Y3PtZn3Si2 (P-62m)

The starting structure is a guess, made by putting other elements into another crystal's structure, and relaxing or resizing it with learned potentials.

Method
Structure relaxed by r2SCAN in our DFT code. Relaxed separately: PBEsol (our DFT code).

Computing times, on virtual CPUs of a shared AMD EPYC server
Method | k-points | One run
r2SCAN (our DFT code) | 6×6×8 | 66 s on 1 CPU
PBEsol (our DFT code) | 6×6×8 | 37 s on 1 CPU
SCAN+rVV10 (VASP) | 6×6×8 | not given
r2SCAN+rVV10 (VASP) | 6×6×8 | not given
HSE06 (our DFT code) | 6×6×8 | 62 s on 8 CPUs
One run is the wall time to compute the 9-atom cell from scratch, at fixed geometry with those k-points, plus any analysis of its bands, orbitals and charges, which differs between methods.

The resistivity is only the part that phonons cause in a perfect, ordered crystal, by the Boltzmann equation with harmonic phonons and no thermal expansion. In tests, half of 74 compounds measured 1.1 to 2 times r2SCAN's value, or 1.2 to 2.1 times PBEsol's, in part from their defects. A quarter measured more, carbides often several times as much, and a few about a third less than was computed. Spin-orbit coupling is left out, and can matter with Pt: in tests with Ta, W, Re, Ir and Pt, leaving it out put the resistivity 4 to 36% low. The mean over directions is the inverse of the mean conductivity, and is near a polycrystal's value.

Structure
The crystal is hexagonal (P-62m). Its primitive cell in POSCAR format:
Y3PtZn3Si2
1.0
6.8904 0 0
-3.4452 5.9673 0
0 0 4.2095
Si Zn Y Pt
2 3 3 1
Direct
0.3333 0.6667 0.5
0.6667 0.3333 0.5
0.7598 0 0.5
0.2402 0.2402 0.5
0 0.7598 0.5
0.4146 0 0
0.5854 0.5854 0
0 0.4146 0
0 0 0

Properties
Formation energy (eV/atom): r2SCAN gives −0.840, PBEsol gives −0.801
Volume per atom (Å³): r2SCAN gives 19.23, PBEsol gives 18.62
Resistivity from phonons at 300 K (mean over directions), in μΩ cm: r2SCAN gives 67.1, PBEsol gives 42.9
Bulk modulus (GPa): PBEsol gives 99

It has no band gap in r2SCAN. It has none in HSE06 either.

Stability
At 0 K, r2SCAN finds no imaginary vibration in a supercell of 108 atoms.